Relaxed point defects in AgMg2InSe4 (Cm)

Each is one defect in a periodic cell, named by the atoms that it adds and removes. Nearby atoms may have rearranged, and its site needn't be the most stable one. Unless it was free, the lattice is the bulk crystal's, which may come from another functional.

One interstitial O atom (Ag6In6Mg12OSe24, charge -1, atomic moments summing to 0.8 μB), relaxed in r2SCAN+rVV10:
49
Lattice="4.3522 -6.3566 6.5498 4.3522 6.3566 6.5498 -11.0915 -6.3566 6.4917" pbc="T T T"
In -1.944 -2.126 3.399
Mg 2.303 0.996 3.648
Se 0.398 -2.011 4.496
Se -7.438 -4.288 4.671
Se -3.876 -2.165 5.066
Ag -3.162 -4.323 6.347
Ag 4.106 -2.247 6.456
Mg -0.063 -2.092 7.029
Mg 0.057 -6.421 7.067
Mg -0.017 2.093 7.171
Mg -7.708 -4.05 7.61
Se -8.763 -6.379 7.834
Se -1.041 -4.277 7.809
Se -1.243 -0.006 7.868
Se -5.11 -4.377 8.231
Se 2.329 -6.354 8.368
Se 2.221 -2.159 8.351
Se 2.342 2.08 8.362
O -7.857 -3.708 9.598
In -5.279 -6.428 9.86
In 2.31 -0.054 9.927
In 2.238 -4.269 9.951
In -5.907 -2.555 9.984
Mg 6.245 -2.288 10.114
Mg -1.797 -4.19 10.223
Mg -1.733 -8.603 10.319
Mg -1.888 -0.081 10.326
Mg 5.785 2.13 10.267
Se -2.915 -6.39 11.014
Se -3.24 -2.204 11.025
Se 4.696 -0.103 11.013
Se 4.575 -4.128 11.145
Se -7.417 -10.637 11.494
Se 0.38 -0.086 11.594
Se -7.063 -6.307 11.717
Se 0.347 -4.292 11.653
Se -7.393 -1.793 11.959
Ag -6.683 -4.048 12.994
Ag 0.989 -2.176 13.059
Ag -6.604 -12.352 13.192
Ag 0.8 -6.411 13.173
Mg -3.313 -6.258 13.591
Mg -3.286 -2.117 13.612
Se -4.72 -8.226 14.073
Se -4.492 -4.183 14.369
Se 3.195 -2.131 14.415
Se -1.001 -2.243 14.922
Se -1.164 -6.587 15.027
In -1.017 -4.393 16.481

One interstitial Cl atom (Ag6ClIn6Mg12Se24, charge -1), relaxed in r2SCAN+rVV10:
49
Lattice="4.3522 -6.3566 6.5498 4.3522 6.3566 6.5498 -11.0915 -6.3566 6.4917" pbc="T T T"
In -1.824 -2.118 3.19
Mg 1.667 0.074 3.725
Se -7.449 -4.312 4.436
Se 0.475 -2.12 4.463
Se 0.244 2.089 4.608
Se -3.598 -2.114 4.92
Ag -3.393 -4.192 6.542
Ag 4.176 -2.132 6.55
Ag -3.384 -0.035 6.543
Mg -7.67 -4.024 7.077
Mg 0.005 -2.117 7.056
Mg -0.005 -6.371 7.208
Mg -0.003 2.139 7.209
Se -8.756 -6.265 7.793
Se -1.133 -4.216 7.842
Se -1.128 -0.016 7.846
Se 2.396 -6.291 8.272
Se 2.399 2.055 8.271
Se -5.386 -4.324 8.428
Se 2.241 -2.119 8.422
In -5.453 -6.401 9.938
In -5.451 -2.125 9.883
In 2.226 -4.258 9.955
In 2.221 0.021 9.954
Mg -1.776 -4.19 10.279
Mg -1.784 -0.033 10.281
Mg 6.015 2.042 10.271
Mg 5.878 -2.118 10.446
Mg -1.676 -8.469 10.527
Se -3.087 -6.266 10.985
Se -3.089 -2.115 11.09
Se 4.592 0.028 11.156
Se -7.333 -10.631 11.632
Se -7.329 -6.337 11.638
Se -7.321 -2.124 11.625
Se 0.373 -4.236 11.687
Se 0.368 0.003 11.687
Cl -1.87 -8.48 13
Ag -6.589 -4.219 13.013
Ag -6.593 -0.03 13.018
Ag 1.038 -2.114 13.129
Mg -3.312 -6.572 13.623
Mg -3.373 -2.119 13.692
Se -4.401 -4.333 14.341
Se -4.801 -8.474 14.509
Se 3.207 -2.116 14.537
Se -1.055 -2.122 14.886
Se -1.027 -6.287 14.975
In -1.105 -4.208 16.48

One interstitial Cl atom (Ag6ClIn6Mg12Se24, charge +1), loosely relaxed in r2SCAN+rVV10:
49
Lattice="4.3522 -6.3566 6.5498 4.3522 6.3566 6.5498 -11.0915 -6.3566 6.4917" pbc="T T T"
In -1.963 -2.041 3.332
Mg 1.816 -0.123 3.846
Se -7.393 -4.261 4.543
Se 0.402 -2.248 4.457
Se 0.487 2.016 4.64
Se -3.831 -1.903 5.024
Ag -3.21 -3.932 6.542
Ag 4.333 2.128 6.596
Mg -0.263 -6.581 6.921
Mg -0.01 -2.055 6.985
Mg -7.549 -4.286 7.132
Mg -0.118 2.059 7.213
Cl 1.983 -7.04 7.673
Se -8.718 -6.38 7.888
Se -1.233 -0.077 7.881
Se -0.897 -4.316 7.957
Se 2.292 -1.932 8.215
Se -5.211 -4.289 8.348
Se 2.26 2.205 8.299
Se 3.41 -5.435 9.579
In 1.337 -3.889 9.616
In 2.211 0.11 9.821
In -5.424 -6.425 9.931
In -5.478 -2.135 9.857
Mg 5.957 -2.151 10.224
Mg -1.719 -8.526 10.317
Mg -1.994 -4.245 10.346
Mg 6.039 1.963 10.307
Mg -1.747 -0.008 10.35
Se 4.578 -0.078 10.962
Se -3.054 -6.44 11.078
Se -3.136 -2.076 11.08
Se -7.347 -2.198 11.552
Se 0.456 0.281 11.646
Se -7.313 -10.77 11.69
Se -7.192 -6.432 11.737
Se 0.106 -4.03 11.789
Ag -6.363 -0.187 12.886
Ag -6.664 -8.651 13.037
Ag 0.957 -6.113 13.065
Ag 0.793 -1.826 13.05
Mg -3.349 -6.393 13.665
Mg -3.338 -2.184 13.684
Se -4.438 -8.559 14.328
Se -4.518 -4.289 14.357
Se 2.971 -2.236 14.385
Se -1.04 -6.364 14.876
Se -1.07 -2.186 14.952
In -1.086 -4.294 16.517

One interstitial Cl atom (Ag6ClIn6Mg12Se24, atomic moments summing to 0.7 μB), relaxed in r2SCAN+rVV10:
49
Lattice="4.3522 -6.3566 6.5498 4.3522 6.3566 6.5498 -11.0915 -6.3566 6.4917" pbc="T T T"
In -1.913 -2.103 3.451
Mg 1.17 0.062 3.631
Se -7.412 -4.195 4.615
Se 0.396 -2.178 4.728
Se 0.374 2.28 4.692
Se -3.899 -2.091 5.084
Ag -3.195 -4.176 6.508
Ag 4.334 1.996 6.541
Ag -3.168 -0.086 6.588
Mg -0.396 -6.543 6.857
Mg -7.699 -4.097 7.205
Mg 0.059 2.536 7.228
Mg -0.016 -2.09 7.257
Se -8.655 -6.299 7.892
Se -1.02 -4.32 7.901
Se -0.974 0.173 7.881
Se -5.297 -4.239 8.267
Se 2.331 -2.163 8.359
Se 2.34 2.159 8.401
Se 3.134 -6.258 8.798
In -5.204 -2.102 9.772
In 2.198 0.004 9.786
In -5.585 -6.312 9.896
In 2.393 -4.15 10.075
Mg -1.757 -4.327 10.302
Mg -1.704 0.115 10.29
Mg -1.834 -8.382 10.419
Mg 6.034 2.168 10.384
Mg 6.061 -1.944 10.701
Se 4.536 0.159 10.904
Se -2.887 -2.091 11.017
Se -3.212 -6.308 11.162
Se -7.513 -6.351 11.572
Se -6.951 -2.149 11.581
Se -7.228 -10.573 11.724
Se 0.412 -4.391 11.658
Se 0.454 0.067 11.655
Ag 0.626 -2.174 12.933
Ag -6.442 -0.014 12.967
Ag -6.655 -8.317 13.055
Cl 5.835 -1.633 13.29
Mg -3.378 -2.108 13.597
Mg -3.406 -6.334 13.768
Se -4.548 -4.179 14.403
Se 2.707 -2.099 14.507
Se -4.559 -8.414 14.6
Se -0.977 -6.289 14.839
Se -1.147 -2.121 14.949
In -1.042 -4.227 16.489

One interstitial Cl atom (Ag6ClIn6Mg12Se24, charge +2, atomic moments summing to 0.7 μB), loosely relaxed in r2SCAN+rVV10:
49
Lattice="4.3522 -6.3566 6.5498 4.3522 6.3566 6.5498 -11.0915 -6.3566 6.4917" pbc="T T T"
In -1.933 -2.024 3.336
Mg 1.808 -0.128 3.848
Se 0.422 -2.251 4.471
Se -7.382 -4.254 4.552
Se 0.48 1.994 4.657
Se -3.805 -1.928 5.045
Ag -3.234 -3.995 6.524
Ag 4.331 2.165 6.558
Mg -0.25 -6.581 6.944
Mg -0.014 -2.051 6.992
Mg -7.568 -4.288 7.132
Mg -0.122 2.055 7.235
Cl 1.996 -7.043 7.665
Se -8.764 -6.375 7.879
Se -1.248 -0.08 7.88
Se -0.896 -4.311 7.964
Se 2.296 -1.928 8.216
Se -5.225 -4.287 8.345
Se 2.267 2.216 8.302
Se 3.4 -5.441 9.589
In 1.33 -3.887 9.608
In -5.44 -2.121 9.828
In 2.23 0.119 9.819
In -5.382 -6.412 9.926
Mg 5.899 -2.17 10.218
Mg -1.704 -8.52 10.33
Mg -1.999 -4.237 10.34
Mg -1.76 -0.007 10.344
Mg 6.019 1.949 10.311
Se 4.579 -0.084 10.982
Se -3.038 -6.434 11.089
Se -3.138 -2.074 11.091
Se -7.342 -2.19 11.527
Se 0.457 0.236 11.644
Se -7.288 -10.76 11.685
Se -7.169 -6.418 11.749
Se 0.103 -4.028 11.803
Ag -6.409 -0.191 12.864
Ag -6.653 -8.651 13.017
Ag 0.963 -6.117 13.03
Ag 0.806 -1.848 13.07
Mg -3.352 -6.385 13.666
Mg -3.361 -2.181 13.688
Se -4.449 -8.55 14.336
Se -4.543 -4.292 14.36
Se 2.976 -2.233 14.403
Se -1.036 -6.35 14.865
Se -1.092 -2.167 14.954
In -1.041 -4.283 16.493

One interstitial Fe atom (Ag6FeIn6Mg12Se24, charge +2, atomic moments summing to 3.7 μB), relaxed in r2SCAN+rVV10:
49
Lattice="4.3522 -6.3566 6.5498 4.3522 6.3566 6.5498 -11.0915 -6.3566 6.4917" pbc="T T T"
In -2.057 -2.089 3.381
Mg 1.565 0.015 3.869
Se -7.391 -4.229 4.44
Se 0.315 -2.106 4.587
Se -3.919 -2.103 5.091
Ag 4.142 -1.966 6.432
Ag -3.197 -4.202 6.473
Ag -3.388 -0.033 6.583
Ag 4.481 2.066 6.76
Mg -7.482 -4.245 7.008
Mg 0.051 -6.314 7.172
Mg -0.008 -2.088 7.186
Mg 0.018 2.15 7.156
Fe 4.926 -4.304 7.532
Se -8.961 -6.231 7.829
Se -1.143 0.038 7.842
Se -1.088 -4.219 7.941
Se -5.262 -4.254 8.283
Se 2.41 -6.269 8.376
Se 2.325 -2.095 8.415
Se 2.349 2.154 8.361
In -5.403 -6.347 9.88
In -5.398 -2.154 9.868
In 2.141 -4.193 10.025
In 2.274 0.069 9.965
Mg -1.707 -8.451 10.268
Mg -1.7 0 10.278
Mg -1.775 -4.234 10.363
Mg 5.906 -2.114 10.389
Mg 5.937 2.132 10.444
Se -3.082 -6.382 11.098
Se 4.592 -4.223 11.071
Se -3.078 -2.082 11.086
Se 4.669 0.015 11.123
Se -7.31 -2.376 11.534
Se -7.297 -6.218 11.576
Se -7.205 -10.663 11.704
Se 0.42 0.023 11.679
Se 0.341 -4.225 11.778
Ag -6.812 -0.324 12.891
Ag 1.014 -2.07 13.124
Mg -3.454 -6.401 13.646
Mg -3.408 -2.117 13.639
Se -4.665 -8.655 14.35
Se 3.251 -2.073 14.391
Se -4.41 -4.245 14.533
Se -1.131 -6.406 14.861
Se -1.095 -2.093 14.859
In -1.041 -4.246 16.365

One interstitial Fe atom (Ag6FeIn6Mg12Se24, charge +4, atomic moments summing to 3.7 μB), loosely relaxed in r2SCAN+rVV10:
49
Lattice="4.3522 -6.3566 6.5498 4.3522 6.3566 6.5498 -11.0915 -6.3566 6.4917" pbc="T T T"
In -2.006 -2.156 3.377
Mg 1.523 0.019 3.843
Se -7.359 -4.238 4.476
Se 0.323 -2.118 4.594
Se 0.237 2.119 4.559
Se -3.907 -2.135 5.126
Ag -3.226 -4.25 6.432
Ag 4.229 -1.852 6.448
Ag -3.39 -0.031 6.51
Ag 4.189 6.146 6.474
Mg -7.437 -4.22 7.038
Mg -0.015 -6.366 7.172
Mg 0.001 -2.118 7.174
Mg -0.017 2.112 7.174
Se -8.973 -6.194 7.825
Se -1.194 -0.013 7.843
Se -1.138 -4.239 7.919
Se -5.235 -4.229 8.318
Se 2.314 -6.364 8.401
Se 2.343 -2.144 8.384
Se 2.326 2.105 8.357
In -5.363 -6.337 9.883
In -5.365 -2.126 9.894
In 2.362 0.005 9.918
In 2.217 -4.248 9.969
Mg -1.753 -8.458 10.277
Mg -1.838 -4.238 10.338
Mg -1.746 -0.019 10.28
Mg 5.902 -2.142 10.412
Mg 5.931 2.121 10.447
Se -3.068 -6.386 11.134
Se -3.064 -2.089 11.134
Se 4.687 -0.006 11.145
Se -7.305 -6.171 11.533
Se -7.288 -2.28 11.569
Se -7.179 -10.572 11.715
Se 0.356 -4.25 11.749
Se 0.459 -0.005 11.665
Ag 0.955 -2.113 13.058
Ag -6.658 -4.251 13.152
Mg -3.428 -6.331 13.682
Mg -3.433 -2.107 13.68
Fe -6.004 -10.57 13.926
Se -4.61 -8.599 14.385
Se 3.153 -2.12 14.39
Se -4.489 -4.219 14.524
Se -1.104 -6.376 14.88
Se -1.106 -2.091 14.876
In -0.996 -4.232 16.391

One interstitial Fe atom (Ag6FeIn6Mg12Se24, atomic moments summing to 2.1 μB), loosely relaxed in r2SCAN+rVV10:
49
Lattice="4.3522 -6.3566 6.5498 4.3522 6.3566 6.5498 -11.0915 -6.3566 6.4917" pbc="T T T"
In -2.127 -2.129 3.337
Mg 1.385 0.015 3.659
Se -7.442 -4.238 4.533
Se 0.247 -2.14 4.532
Se -3.906 -2.163 5.135
Ag -3.186 -4.266 6.535
Ag -3.329 -0.04 6.546
Mg 0.008 -6.379 7.135
Mg -7.836 -4.228 7.115
Mg 0.006 -2.087 7.133
Mg 0.031 2.121 7.093
Se -9.003 -6.384 7.735
Se -1.057 -4.233 7.945
Se -1.122 0.027 7.89
Se -5.461 -4.219 8.123
Se 2.342 -6.373 8.313
Se 2.339 -2.104 8.313
Se 2.353 2.119 8.32
In 2.12 -4.238 9.855
In 2.226 0.011 9.886
In -5.343 -6.43 10
In -5.346 -2.051 9.998
Fe -6.663 -4.249 10.166
Mg 5.738 -2.127 10.21
Mg -1.713 -8.524 10.34
Mg -1.715 0.047 10.339
Mg 5.932 2.122 10.316
Mg -1.76 -4.238 10.372
Se 4.491 -4.234 11.037
Se -2.968 -6.405 11.142
Se -2.972 -2.072 11.14
Se 4.599 0.027 11.083
Se -7.358 -10.601 11.633
Se -7.581 -6.183 11.572
Se -7.573 -2.297 11.565
Se 0.395 -4.256 11.714
Se 0.445 0 11.684
Ag -6.792 -8.335 12.818
Ag -6.781 -0.151 12.827
Ag -6.575 -4.242 13.109
Ag 1.033 -2.128 13.098
Mg -3.302 -6.403 13.724
Mg -3.299 -2.066 13.724
Se -4.664 -8.437 14.283
Se -4.399 -4.234 14.401
Se 3.237 -2.138 14.442
Se -1 -6.357 14.943
Se -0.995 -2.121 14.941
In -1.113 -4.239 16.482

One interstitial Fe atom (Ag6FeIn6Mg12Se24, charge +1, atomic moments summing to 2.9 μB), relaxed in r2SCAN+rVV10:
49
Lattice="4.3522 -6.3566 6.5498 4.3522 6.3566 6.5498 -11.0915 -6.3566 6.4917" pbc="T T T"
In -2.122 -2.118 3.337
Mg 1.516 -0.096 3.665
Se -7.414 -4.249 4.53
Se 0.26 -2.171 4.519
Se 0.286 2.09 4.467
Se -3.964 -2.221 5.061
Fe 2.465 2.108 5.679
Ag 4.301 -2.101 6.545
Ag -3.381 -0.125 6.472
Ag -3.328 -4.257 6.615
Ag 4.332 6.274 6.567
Mg 0.006 -6.373 7.124
Mg -7.718 -4.243 7.113
Mg -0.003 -2.135 7.125
Mg -0.096 2.099 7.14
Se -8.856 -6.396 7.769
Se -1.173 -0.038 7.832
Se -1.099 -4.256 7.909
Se -5.406 -4.248 8.348
Se 2.306 2.103 8.276
Se 2.327 -6.352 8.358
Se 2.319 -2.147 8.362
In -5.427 -6.334 9.945
In 2.073 -4.25 9.936
In -5.427 -2.159 9.938
In 2.211 -0.024 9.894
Mg 5.837 -2.062 10.186
Mg -1.79 -8.49 10.274
Mg -1.753 -4.249 10.344
Mg -1.798 -0.009 10.273
Mg 5.987 2.093 10.4
Se -3.049 -6.361 11.096
Se -3.057 -2.138 11.097
Se 4.597 0.01 11.067
Se -7.414 -6.28 11.635
Se -7.442 -2.193 11.59
Se 0.373 0.061 11.62
Se -7.288 -10.629 11.684
Se 0.355 -4.246 11.79
Ag 0.986 -2.018 13.041
Ag -6.27 -4.201 13.21
Mg -3.222 -6.404 13.679
Mg -3.21 -2.091 13.682
Se -4.528 -8.455 14.295
Se 3.195 -2.116 14.385
Se -4.203 -4.245 14.535
Se -0.959 -6.395 14.95
Se -0.952 -2.102 14.958
In -1.085 -4.25 16.485
